Relaxed structures from a DFT study of interstitial Na at the inversion domain boundary of the type IDB* on (10-10) in ZnO (P63mc)

They can include metastable forms and reference structures, such as a clean host or a free molecule. Learned potentials proposed many of the starting structures, and made any amorphous part.

A guest at one site (NaO144Zn144, charge +1), relaxed in r2SCAN:
289
Lattice="9.7068 0 0 0 10.4233 0 0 0 33.7427" pbc="T T T"
O 0 3.226 0.871
O 3.22 3.226 0.867
O 6.487 3.226 0.867
Zn 0 5.203 0.854
Zn 3.229 5.204 0.852
Zn 6.478 5.204 0.852
O 0 8.436 0.87
O 3.23 8.437 0.869
O 6.477 8.437 0.869
Zn 0 10.413 0.854
Zn 3.231 10.414 0.851
Zn 6.476 10.414 0.851
Zn 4.854 2.593 1.742
O 1.617 0.619 1.804
O 4.854 0.618 1.791
O 8.091 0.619 1.804
Zn 1.608 2.596 1.796
Zn 8.099 2.596 1.796
O 1.614 5.826 1.81
O 4.854 5.833 1.782
O 8.093 5.826 1.81
Zn 1.616 7.803 1.786
Zn 4.854 7.808 1.773
Zn 8.091 7.803 1.786
O 4.854 3.229 3.618
Zn 4.854 5.206 3.633
Zn 1.617 10.406 3.65
Zn 4.854 10.41 3.641
Zn 8.091 10.406 3.65
O 1.597 3.21 3.693
O 8.11 3.21 3.693
Zn 1.614 5.189 3.66
Zn 8.093 5.189 3.66
O 1.606 8.429 3.674
O 4.854 8.438 3.657
O 8.102 8.429 3.674
Zn 3.252 2.578 4.52
Zn 6.455 2.577 4.52
O 0 0.609 4.608
O 3.237 0.608 4.599
O 6.47 0.608 4.599
O 0 5.784 4.638
O 3.238 5.838 4.577
O 6.47 5.838 4.577
Zn 0 7.756 4.576
Zn 3.237 7.811 4.567
Zn 6.47 7.811 4.567
Zn 0 2.586 4.653
O 3.327 3.275 6.382
O 6.38 3.275 6.382
Zn 3.263 5.266 6.441
Zn 6.445 5.266 6.441
Zn 0 10.325 6.408
Zn 0 5.167 6.505
O 0 8.383 6.473
O 3.235 8.427 6.461
O 6.472 8.427 6.461
Zn 3.24 10.405 6.457
Zn 6.467 10.405 6.457
O 0 3.154 6.594
O 1.634 0.599 7.408
O 4.854 0.588 7.405
O 8.073 0.599 7.408
Zn 4.854 2.613 7.384
Zn 1.821 2.757 7.355
Zn 7.886 2.757 7.355
O 1.631 5.767 7.409
O 4.854 5.822 7.403
O 8.076 5.767 7.409
Zn 1.633 7.805 7.374
Zn 4.854 7.849 7.386
Zn 8.074 7.805 7.374
Na 0 1.623 8.376
O 1.634 2.647 9.346
O 8.073 2.647 9.346
O 4.854 2.658 9.348
O 1.631 7.903 9.344
O 8.076 7.902 9.344
Zn 1.821 0.489 9.399
Zn 7.886 0.489 9.398
Zn 4.854 0.633 9.37
Zn 4.854 5.821 9.367
Zn 1.633 5.864 9.379
Zn 8.074 5.864 9.379
O 4.854 7.848 9.35
O 0 0.092 10.159
Zn 0 8.502 10.248
Zn 0 3.344 10.346
Zn 3.24 3.264 10.297
Zn 6.467 3.264 10.297
O 3.235 5.242 10.292
O 6.472 5.242 10.292
O 0 5.286 10.28
Zn 3.262 8.403 10.313
Zn 6.445 8.403 10.313
O 3.327 10.394 10.371
O 6.38 10.394 10.371
Zn 0 0.66 12.1
O 0 2.637 12.145
O 0 7.885 12.116
Zn 3.252 0.669 12.233
Zn 6.455 0.669 12.233
O 3.237 2.638 12.155
O 6.47 2.638 12.155
Zn 0 5.913 12.178
Zn 3.237 5.858 12.187
Zn 6.47 5.858 12.187
O 3.238 7.831 12.177
O 6.47 7.831 12.177
O 1.597 0.036 13.06
O 4.854 0.017 13.135
O 8.11 0.036 13.061
Zn 1.617 3.263 13.104
Zn 4.854 3.259 13.112
Zn 8.09 3.264 13.104
O 1.606 5.24 13.08
O 4.854 5.232 13.096
O 8.102 5.24 13.08
Zn 1.614 8.481 13.094
Zn 4.854 8.464 13.12
Zn 8.093 8.481 13.094
O 1.617 2.627 14.95
O 8.091 2.627 14.95
O 1.614 7.844 14.944
O 8.093 7.844 14.944
Zn 1.608 0.65 14.957
Zn 4.854 0.653 15.011
Zn 8.099 0.65 14.957
O 4.854 2.628 14.963
Zn 1.616 5.866 14.967
Zn 4.854 5.861 14.98
Zn 8.091 5.866 14.967
O 4.854 7.836 14.971
O 0 0.02 15.882
O 3.22 0.02 15.886
O 6.487 0.02 15.887
Zn 0 3.257 15.9
Zn 3.231 3.255 15.902
Zn 6.476 3.255 15.903
O 0 5.233 15.883
O 3.23 5.232 15.884
O 6.477 5.232 15.884
Zn 0 8.467 15.899
Zn 3.229 8.465 15.901
Zn 6.478 8.465 15.901
Zn 0 0.647 17.763
Zn 3.23 0.647 17.769
Zn 6.477 0.647 17.769
O 0 2.625 17.752
O 3.234 2.624 17.755
O 6.473 2.624 17.755
Zn 0 5.858 17.765
Zn 3.234 5.859 17.766
Zn 6.473 5.859 17.766
O 0 7.836 17.752
O 3.233 7.836 17.755
O 6.474 7.836 17.755
O 1.614 0.018 18.687
O 4.854 0.019 18.679
O 8.093 0.018 18.687
Zn 1.617 3.253 18.696
Zn 4.854 3.253 18.693
Zn 8.091 3.253 18.696
O 1.617 5.23 18.685
O 4.854 5.23 18.681
O 8.09 5.23 18.685
Zn 1.616 8.465 18.697
Zn 4.854 8.465 18.692
Zn 8.091 8.465 18.697
Zn 1.617 0.648 20.564
Zn 4.854 0.647 20.558
Zn 8.09 0.648 20.564
O 1.618 2.626 20.555
O 4.854 2.625 20.552
O 8.09 2.626 20.555
Zn 1.618 5.859 20.562
Zn 4.854 5.86 20.559
Zn 8.089 5.859 20.562
O 1.617 7.837 20.555
O 4.854 7.838 20.551
O 8.09 7.837 20.555
O 0 0.022 21.485
O 3.237 0.022 21.481
O 6.47 0.022 21.481
Zn 0 3.26 21.485
Zn 3.236 3.259 21.483
Zn 6.471 3.26 21.483
O 0 5.233 21.484
O 3.236 5.233 21.481
O 6.471 5.233 21.481
Zn 0 8.471 21.486
Zn 3.236 8.471 21.483
Zn 6.471 8.471 21.483
O 3.236 2.626 23.349
O 6.471 2.626 23.349
O 3.236 7.838 23.349
O 6.471 7.838 23.349
Zn 0 0.647 23.365
Zn 3.236 0.647 23.361
Zn 6.471 0.647 23.361
O 0 2.627 23.351
Zn 0 5.859 23.363
Zn 3.236 5.859 23.361
Zn 6.471 5.859 23.361
O 0 7.838 23.351
O 1.619 0.045 24.268
O 4.854 0.045 24.268
O 8.088 0.045 24.268
Zn 1.619 3.229 24.261
Zn 4.854 3.229 24.261
Zn 8.088 3.229 24.26
O 1.619 5.257 24.268
O 4.854 5.257 24.268
O 8.088 5.257 24.268
Zn 1.619 8.441 24.261
Zn 4.854 8.441 24.261
Zn 8.088 8.441 24.261
Zn 1.619 0.017 26.236
Zn 4.854 0.017 26.235
Zn 8.088 0.017 26.236
O 1.619 3.201 26.228
O 4.854 3.201 26.228
O 8.088 3.201 26.228
Zn 1.619 5.229 26.235
Zn 4.854 5.229 26.235
Zn 8.088 5.229 26.235
O 1.619 8.412 26.228
O 4.854 8.413 26.228
O 8.089 8.412 26.228
O 0 0.62 27.145
O 3.236 0.62 27.147
O 6.471 0.62 27.147
Zn 0 2.599 27.131
Zn 3.236 2.599 27.135
Zn 6.471 2.599 27.135
O 0 5.831 27.145
O 3.236 5.831 27.147
O 6.471 5.831 27.147
Zn 0 7.811 27.133
Zn 3.236 7.811 27.135
Zn 6.471 7.811 27.135
O 0 3.225 29.011
O 3.237 3.224 29.015
O 6.471 3.224 29.015
Zn 0 5.198 29.01
Zn 3.237 5.198 29.013
Zn 6.471 5.198 29.013
O 0 8.436 29.013
O 3.237 8.436 29.015
O 6.471 8.436 29.015
Zn 0 10.41 29.011
Zn 3.237 10.41 29.013
Zn 6.471 10.41 29.013
O 1.618 0.621 29.942
O 4.854 0.621 29.944
O 8.09 0.621 29.942
Zn 1.617 2.598 29.933
Zn 4.854 2.599 29.938
Zn 8.09 2.598 29.933
O 1.617 5.833 29.941
O 4.854 5.832 29.945
O 8.09 5.833 29.941
Zn 1.618 7.81 29.934
Zn 4.854 7.81 29.937
Zn 8.09 7.81 29.934
O 1.615 3.228 31.809
O 4.854 3.227 31.817
O 8.093 3.228 31.809
Zn 1.616 5.205 31.799
Zn 4.854 5.205 31.804
Zn 8.091 5.205 31.799
O 1.617 8.44 31.811
O 4.854 8.439 31.815
O 8.09 8.44 31.811
Zn 1.617 10.416 31.8
Zn 4.854 10.417 31.803
Zn 8.091 10.416 31.8
O 0 0.622 32.744
O 3.234 0.622 32.741
O 6.473 0.622 32.741
Zn 0 2.599 32.733
Zn 3.23 2.599 32.727
Zn 6.478 2.599 32.727
O 0 5.834 32.744
O 3.233 5.833 32.741
O 6.474 5.833 32.741
Zn 0 7.811 32.731
Zn 3.234 7.811 32.73
Zn 6.473 7.811 32.73

A guest at one site (NaO144Zn144, charge +1), relaxed in r2SCAN:
289
Lattice="9.7068 0 0 0 10.4233 0 0 0 33.7427" pbc="T T T"
O 0 3.214 0.874
O 3.235 3.214 0.874
O 6.471 3.214 0.873
Zn 0 5.191 0.872
Zn 3.235 5.191 0.872
Zn 6.471 5.191 0.872
O 0 8.426 0.874
O 3.234 8.426 0.874
O 6.471 8.426 0.874
Zn 0 10.403 0.871
Zn 3.234 10.403 0.871
Zn 6.471 10.403 0.871
O 1.617 0.607 1.804
O 4.852 0.608 1.801
O 8.089 0.608 1.801
Zn 1.617 2.584 1.8
Zn 4.853 2.584 1.799
Zn 8.088 2.584 1.799
O 1.617 5.819 1.805
O 4.853 5.818 1.804
O 8.088 5.818 1.804
Zn 1.617 7.795 1.801
Zn 4.852 7.795 1.799
Zn 8.089 7.795 1.799
O 1.617 3.209 3.672
O 4.852 3.21 3.671
O 8.089 3.21 3.672
Zn 1.617 5.187 3.668
Zn 4.852 5.187 3.667
Zn 8.089 5.187 3.667
O 1.617 8.421 3.674
O 4.852 8.421 3.672
O 8.089 8.421 3.672
Zn 1.617 10.398 3.666
Zn 4.852 10.398 3.662
Zn 8.09 10.398 3.662
O 3.236 0.6 4.6
O 6.471 0.601 4.593
O 9.706 0.6 4.6
Zn 0 2.573 4.587
Zn 3.235 2.573 4.587
Zn 6.471 2.574 4.584
O -0.001 5.811 4.604
O 3.235 5.811 4.604
O 6.471 5.811 4.602
Zn -0.001 7.785 4.588
Zn 3.235 7.785 4.588
Zn 6.471 7.784 4.583
O 0.001 3.205 6.467
O 3.235 3.205 6.467
O 6.471 3.206 6.464
Zn 0 5.184 6.469
Zn 3.235 5.184 6.469
Zn 6.471 5.184 6.467
O 3.237 8.415 6.468
O 6.471 8.415 6.463
O 9.706 8.415 6.468
Zn 3.237 10.394 6.465
Zn 6.471 10.393 6.455
Zn 9.705 10.394 6.465
O 1.618 0.573 7.378
O 4.858 0.577 7.377
O 8.084 0.577 7.377
Zn 1.618 2.599 7.362
Zn 4.854 2.604 7.36
Zn 8.088 2.604 7.36
O 1.618 5.784 7.391
O 4.854 5.782 7.391
O 8.088 5.782 7.391
Zn 1.618 7.811 7.363
Zn 4.856 7.809 7.362
Zn 8.086 7.809 7.362
Zn 1.618 0.603 9.332
Zn 4.871 0.61 9.327
Zn 8.072 0.61 9.327
O 1.618 2.634 9.345
O 4.856 2.64 9.342
O 8.088 2.64 9.342
Zn 1.618 5.823 9.346
Zn 4.857 5.821 9.346
Zn 8.086 5.821 9.346
O 4.862 7.849 9.341
O 8.081 7.849 9.341
O 1.618 7.851 9.345
O 3.249 0.012 10.235
O 9.695 0.012 10.235
Zn 0.001 3.25 10.23
Zn 3.236 3.25 10.23
Zn 6.472 3.251 10.237
Zn 3.243 8.455 10.226
Zn 6.472 8.46 10.244
Zn 9.701 8.455 10.226
O 6.472 0.019 10.286
O 0 5.227 10.271
O 3.237 5.227 10.271
O 6.472 5.231 10.282
Zn 3.279 0.685 12.064
Zn 6.472 0.669 12.14
Zn 9.665 0.685 12.064
O 6.472 2.642 12.133
O 0.001 2.652 12.136
O 3.236 2.652 12.136
Zn 3.245 5.868 12.123
Zn 6.472 5.889 12.131
Zn 9.698 5.868 12.123
O 3.257 7.842 12.121
O 9.687 7.842 12.121
O 6.472 7.864 12.145
O 1.619 10.416 12.902
Zn 1.619 3.292 13.049
Zn 4.861 3.285 13.042
Zn 8.083 3.285 13.042
Zn 1.619 8.428 12.995
O 4.844 0.056 13.086
O 8.1 0.056 13.086
O 1.619 5.27 13.081
O 4.857 5.262 13.084
O 8.087 5.262 13.084
Zn 4.853 8.497 13.052
Zn 8.091 8.497 13.052
Zn 1.619 0.568 14.678
Zn 4.843 0.691 14.943
Zn 8.101 0.691 14.943
O 1.619 2.646 14.933
O 4.865 2.668 14.93
O 8.079 2.668 14.93
Zn 1.619 5.945 14.924
Zn 4.866 5.934 14.927
Zn 8.078 5.934 14.927
O 1.619 7.93 14.921
O 4.848 7.91 14.946
O 8.096 7.91 14.946
Zn 3.3 3.38 15.828
Zn 9.644 3.38 15.828
O 0.05 0.122 15.906
O 3.187 0.122 15.906
O 6.472 0.077 15.892
Zn 6.472 3.302 15.869
O 0.002 5.323 15.878
O 3.235 5.324 15.878
O 6.472 5.278 15.868
Zn 0.003 8.539 15.872
Zn 3.234 8.539 15.872
Zn 6.472 8.515 15.878
Na 1.619 1.59 16.8
O -0.001 2.645 17.741
O 3.238 2.645 17.741
O 6.472 2.677 17.746
Zn 6.472 5.866 17.745
O 6.472 7.843 17.729
O 3.243 7.926 17.748
O 9.701 7.926 17.748
Zn 6.472 0.709 17.751
Zn 3.242 5.941 17.754
Zn 9.702 5.941 17.754
Zn 3.438 0.568 17.88
Zn 9.507 0.568 17.88
O 1.619 0.116 18.628
Zn 4.848 3.3 18.693
Zn 8.096 3.3 18.693
O 1.619 5.316 18.68
O 4.844 5.275 18.683
O 8.1 5.275 18.683
Zn 4.89 8.427 18.722
Zn 8.055 8.427 18.722
Zn 1.619 8.533 18.689
Zn 1.619 3.373 18.763
O 4.965 10.414 18.783
O 7.979 10.414 18.783
O 4.853 2.65 20.548
O 8.091 2.65 20.548
O 1.619 7.891 20.539
Zn 1.619 0.68 20.556
Zn 4.878 0.679 20.648
Zn 8.066 0.679 20.648
O 1.619 2.658 20.561
Zn 1.619 5.915 20.582
Zn 4.855 5.866 20.581
Zn 8.089 5.866 20.581
O 4.858 7.843 20.579
O 8.086 7.843 20.579
O 0.011 0.043 21.481
O 3.226 0.043 21.481
Zn 3.241 3.28 21.506
Zn 6.472 3.272 21.501
Zn 9.703 3.28 21.506
O 6.472 5.241 21.492
O 0.01 5.251 21.485
O 3.228 5.251 21.485
Zn -0.001 8.491 21.5
Zn 3.238 8.491 21.5
Zn 6.472 8.474 21.523
O 6.472 0.023 21.553
O 0.002 7.838 23.349
O 3.234 7.838 23.349
Zn 0.006 0.642 23.387
Zn 3.231 0.642 23.387
Zn 6.472 0.647 23.439
O 0 2.622 23.35
O 3.237 2.622 23.35
O 6.472 2.624 23.353
Zn 0.001 5.857 23.384
Zn 3.235 5.857 23.384
Zn 6.472 5.85 23.391
O 6.472 7.828 23.373
O 1.618 0.033 24.281
O 4.841 0.033 24.29
O 8.103 0.033 24.29
Zn 1.618 3.218 24.276
Zn 4.852 3.218 24.28
Zn 8.091 3.218 24.28
O 1.618 5.247 24.276
O 4.85 5.245 24.277
O 8.093 5.245 24.277
Zn 1.618 8.427 24.281
Zn 4.849 8.425 24.286
Zn 8.094 8.425 24.286
O 1.618 3.178 26.231
O 4.853 3.178 26.234
O 8.089 3.178 26.234
O 1.618 8.389 26.235
O 4.852 8.387 26.24
O 8.09 8.387 26.24
Zn 1.618 5.205 26.257
Zn 4.852 5.205 26.258
Zn 8.09 5.205 26.258
Zn 1.618 10.416 26.261
Zn 4.849 10.413 26.27
Zn 8.094 10.413 26.27
O 0.003 0.599 27.161
O 3.232 0.599 27.161
O 6.471 0.597 27.156
Zn 0.001 2.578 27.154
Zn 3.234 2.578 27.154
Zn 6.471 2.576 27.154
O 0.001 5.808 27.155
O 3.235 5.808 27.155
O 6.471 5.808 27.154
Zn 0.002 7.786 27.158
Zn 3.233 7.786 27.158
Zn 6.471 7.786 27.156
O 0 3.205 29.019
O 3.235 3.205 29.019
O 6.471 3.204 29.019
Zn 0 5.178 29.036
Zn 3.235 5.178 29.036
Zn 6.471 5.178 29.034
O 0 8.416 29.022
O 3.234 8.416 29.022
O 6.471 8.416 29.021
Zn 0.001 10.39 29.039
Zn 3.234 10.39 29.039
Zn 6.471 10.39 29.037
O 4.853 5.814 29.949
O 8.088 5.814 29.949
O 1.617 0.604 29.953
O 4.853 0.603 29.95
O 8.088 0.603 29.95
Zn 1.617 2.581 29.956
Zn 4.853 2.58 29.955
Zn 8.089 2.58 29.955
O 1.617 5.814 29.95
Zn 1.617 7.791 29.958
Zn 4.853 7.792 29.956
Zn 8.088 7.792 29.956
O 1.617 3.213 31.818
O 4.853 3.213 31.817
O 8.088 3.213 31.817
Zn 1.617 5.189 31.823
Zn 4.853 5.189 31.822
Zn 8.088 5.189 31.822
O 1.617 8.424 31.82
O 4.853 8.424 31.819
O 8.088 8.424 31.819
Zn 1.617 10.401 31.825
Zn 4.853 10.401 31.823
Zn 8.088 10.401 31.823
O 3.235 0.608 32.748
O 6.471 0.608 32.747
O 9.706 0.608 32.748
Zn -0.001 2.585 32.75
Zn 3.235 2.585 32.75
Zn 6.47 2.585 32.75
O -0.001 5.82 32.748
O 3.235 5.819 32.748
O 6.471 5.82 32.748
Zn -0.001 7.796 32.751
Zn 3.235 7.796 32.751
Zn 6.47 7.797 32.75

A guest at one site (NaO144Zn144, charge +1), relaxed in r2SCAN:
289
Lattice="9.7068 0 0 0 10.4233 0 0 0 33.7427" pbc="T T T"
O 0.002 3.233 0.892
O 3.243 3.232 0.891
O 6.466 3.232 0.891
Zn 0.002 5.21 0.898
Zn 3.241 5.21 0.9
Zn 6.469 5.21 0.9
O 0.002 8.444 0.881
O 3.239 8.443 0.881
O 6.471 8.442 0.881
Zn 0.002 10.421 0.899
Zn 3.239 10.419 0.901
Zn 6.471 10.419 0.901
O 1.62 0.627 1.814
O 4.855 0.625 1.819
O 8.09 0.627 1.814
Zn 1.622 2.604 1.826
Zn 4.855 2.601 1.838
Zn 8.088 2.604 1.826
O 1.62 5.838 1.814
O 4.855 5.839 1.821
O 8.09 5.838 1.814
Zn 1.62 7.815 1.822
Zn 4.855 7.815 1.826
Zn 8.09 7.815 1.822
O 1.62 3.232 3.685
O 4.855 3.232 3.693
O 8.089 3.232 3.685
Zn 1.62 5.209 3.691
Zn 4.855 5.21 3.697
Zn 8.09 5.209 3.691
O 1.619 8.443 3.681
O 4.855 8.443 3.685
O 8.09 8.443 3.681
Zn 1.619 10.421 3.691
Zn 4.855 10.42 3.696
Zn 8.09 10.421 3.691
O 0.001 0.624 4.611
O 3.236 0.623 4.613
O 6.474 0.623 4.613
Zn 0.001 2.598 4.612
Zn 3.235 2.597 4.617
Zn 6.474 2.597 4.617
O 0.001 5.835 4.611
O 3.236 5.836 4.614
O 6.474 5.836 4.614
Zn 0.001 7.809 4.611
Zn 3.236 7.809 4.613
Zn 6.473 7.809 4.613
O 0.001 3.231 6.478
O 3.236 3.231 6.482
O 6.473 3.231 6.482
Zn 0.001 5.21 6.49
Zn 3.236 5.21 6.493
Zn 6.473 5.21 6.493
O 0.001 8.442 6.476
O 3.236 8.442 6.479
O 6.472 8.442 6.479
Zn 0.001 10.421 6.49
Zn 3.236 10.421 6.493
Zn 6.473 10.421 6.493
O 1.618 0.6 7.396
O 4.854 0.6 7.396
O 8.091 0.6 7.396
Zn 1.617 2.628 7.39
Zn 4.854 2.628 7.39
Zn 8.091 2.628 7.39
O 1.618 5.812 7.397
O 4.854 5.812 7.397
O 8.091 5.812 7.397
Zn 1.618 7.839 7.389
Zn 4.854 7.839 7.388
Zn 8.091 7.839 7.389
Zn 1.616 0.628 9.363
Zn 4.853 0.628 9.363
Zn 8.09 0.628 9.363
O 1.616 2.656 9.356
O 4.853 2.656 9.357
O 8.089 2.656 9.356
Zn 1.617 5.84 9.364
Zn 4.853 5.84 9.364
Zn 8.089 5.84 9.364
O 1.616 7.868 9.355
O 4.853 7.868 9.355
O 8.09 7.868 9.355
O 0 0.025 10.275
O 3.235 0.025 10.271
O 6.472 0.025 10.271
Zn -0.001 3.258 10.263
Zn 3.235 3.258 10.26
Zn 6.471 3.258 10.26
O 0 5.237 10.276
O 3.235 5.237 10.274
O 6.471 5.237 10.274
Zn -0.001 8.469 10.263
Zn 3.234 8.469 10.26
Zn 6.471 8.469 10.26
Zn 3.233 0.659 12.135
Zn 6.472 0.659 12.135
Zn 9.706 0.658 12.14
O 3.234 2.633 12.139
O 6.471 2.633 12.139
O 9.706 2.632 12.142
Zn 3.234 5.87 12.14
Zn 6.471 5.87 12.14
Zn 9.706 5.87 12.142
O 3.233 7.843 12.139
O 6.472 7.843 12.139
O 9.706 7.844 12.142
O 1.618 0.024 13.068
O 4.852 0.023 13.06
O 8.087 0.024 13.068
Zn 1.617 3.258 13.061
Zn 4.852 3.259 13.056
Zn 8.088 3.258 13.061
O 1.617 5.236 13.072
O 4.852 5.236 13.068
O 8.088 5.236 13.072
Zn 1.617 8.47 13.062
Zn 4.852 8.469 13.056
Zn 8.088 8.47 13.062
Zn 1.619 0.652 14.926
Zn 4.852 0.654 14.914
Zn 8.085 0.652 14.927
O 1.617 2.629 14.938
O 4.852 2.63 14.933
O 8.087 2.629 14.938
Zn 1.617 5.864 14.931
Zn 4.852 5.864 14.927
Zn 8.087 5.864 14.931
O 1.617 7.84 14.939
O 4.852 7.839 14.931
O 8.087 7.84 14.939
O 3.241 0.023 15.861
O 6.464 0.023 15.862
O 9.705 0.022 15.861
Zn 3.236 3.26 15.852
Zn 6.468 3.26 15.852
Zn 9.705 3.258 15.853
O 3.236 5.236 15.872
O 6.468 5.236 15.872
O 9.705 5.235 15.872
Zn 3.238 8.469 15.853
Zn 6.466 8.469 15.853
Zn 9.705 8.469 15.854
Zn 3.254 0.656 17.711
Zn 6.45 0.656 17.711
Zn 9.705 0.651 17.714
O 3.239 2.633 17.732
O 6.465 2.633 17.732
O 9.705 2.629 17.735
Zn 3.239 5.867 17.725
Zn 6.465 5.867 17.725
Zn 9.705 5.867 17.725
O 3.244 7.843 17.732
O 6.46 7.843 17.733
O 9.705 7.844 17.737
O 1.63 0.025 18.637
O 8.075 0.025 18.638
Zn 1.619 3.266 18.637
Zn 8.085 3.266 18.637
Zn 1.624 8.472 18.638
Zn 8.08 8.472 18.638
O 4.852 0.033 18.696
Zn 4.852 3.266 18.65
O 1.618 5.24 18.67
O 4.852 5.243 18.685
O 8.086 5.24 18.67
Zn 4.852 8.477 18.661
Zn 1.663 0.676 20.471
Zn 8.042 0.676 20.472
O 1.623 2.648 20.528
O 4.852 2.635 20.531
O 8.082 2.648 20.528
Zn 1.629 5.861 20.524
Zn 4.852 5.884 20.536
Zn 8.076 5.861 20.524
O 1.64 7.839 20.52
O 8.065 7.839 20.52
O 4.852 7.863 20.55
Zn 4.852 0.657 20.56
O 9.706 10.417 21.31
Zn -0.001 3.282 21.421
Zn 3.246 3.281 21.436
Zn 6.459 3.281 21.436
Zn 9.706 8.434 21.381
O 3.22 0.053 21.509
O 6.485 0.053 21.509
O 3.237 5.255 21.493
O 6.467 5.256 21.493
O 9.706 5.259 21.48
Zn 3.233 8.501 21.454
Zn 6.472 8.501 21.454
Zn -0.001 0.523 23.107
O 0 2.618 23.305
O 3.24 2.646 23.324
O 6.467 2.646 23.324
Zn -0.001 5.933 23.326
Zn 3.256 5.915 23.348
Zn 6.45 5.915 23.348
O 0 7.91 23.304
O 3.23 7.891 23.346
O 6.476 7.891 23.346
Zn 3.203 0.662 23.391
Zn 6.503 0.662 23.391
Zn 1.657 3.376 24.13
Zn 8.049 3.376 24.13
Zn 4.853 3.24 24.241
Zn 1.61 8.475 24.249
Zn 8.096 8.475 24.249
O 1.54 0.103 24.32
O 4.853 0.087 24.284
O 8.166 0.103 24.32
O 1.613 5.336 24.274
O 4.853 5.273 24.273
O 8.093 5.336 24.274
Zn 4.853 8.481 24.253
Na 0 1.628 25.247
O 1.541 3.154 26.176
O 4.854 3.169 26.211
O 8.166 3.154 26.176
Zn 1.611 5.204 26.246
Zn 4.854 5.199 26.242
Zn 8.097 5.204 26.246
O 1.614 8.343 26.222
O 8.094 8.343 26.222
O 4.854 8.406 26.222
Zn 4.854 0.016 26.254
Zn 1.657 10.304 26.365
Zn 8.05 10.304 26.365
Zn 3.204 2.594 27.104
Zn 6.504 2.594 27.104
O 3.231 5.789 27.149
O 6.476 5.789 27.149
Zn 3.257 7.765 27.147
Zn 6.451 7.765 27.147
O 0 0.638 27.189
O 3.24 0.61 27.172
O 6.467 0.61 27.172
O 0 5.769 27.191
Zn 0 7.746 27.169
Zn 0.001 2.732 27.388
O 3.222 3.203 28.987
O 6.487 3.203 28.987
Zn 3.235 5.178 29.041
Zn 6.474 5.178 29.041
O 0.001 8.42 29.015
O 3.24 8.423 29.002
O 6.469 8.423 29.002
Zn 0.001 5.245 29.114
Zn 0.001 10.397 29.074
Zn 3.247 10.398 29.059
Zn 6.461 10.398 29.059
O 0.001 3.262 29.186
Zn 4.854 2.599 29.935
O 4.854 5.816 29.945
O 1.625 0.607 29.967
O 4.854 0.62 29.964
O 8.084 0.607 29.967
Zn 1.665 2.58 30.024
Zn 8.044 2.58 30.024
O 1.642 5.84 29.975
O 8.067 5.84 29.975
Zn 1.631 7.817 29.971
Zn 4.854 7.795 29.959
Zn 8.078 7.817 29.971
O 4.855 3.222 31.799
Zn 4.855 5.201 31.834
O 1.621 8.438 31.825
O 4.855 8.435 31.81
O 8.089 8.438 31.825
Zn 4.855 10.412 31.845
O 1.632 3.23 31.858
O 8.077 3.23 31.858
Zn 1.627 5.207 31.857
Zn 8.082 5.207 31.857
Zn 1.622 10.413 31.858
Zn 8.088 10.413 31.858
O 0.001 0.626 32.76
O 3.241 0.622 32.763
O 6.468 0.622 32.763
Zn 0.001 2.604 32.781
Zn 3.256 2.599 32.784
Zn 6.453 2.599 32.784
O 0.001 5.834 32.758
O 3.247 5.836 32.763
O 6.463 5.836 32.763
Zn 0.001 7.811 32.77
Zn 3.242 7.812 32.77
Zn 6.468 7.812 32.77
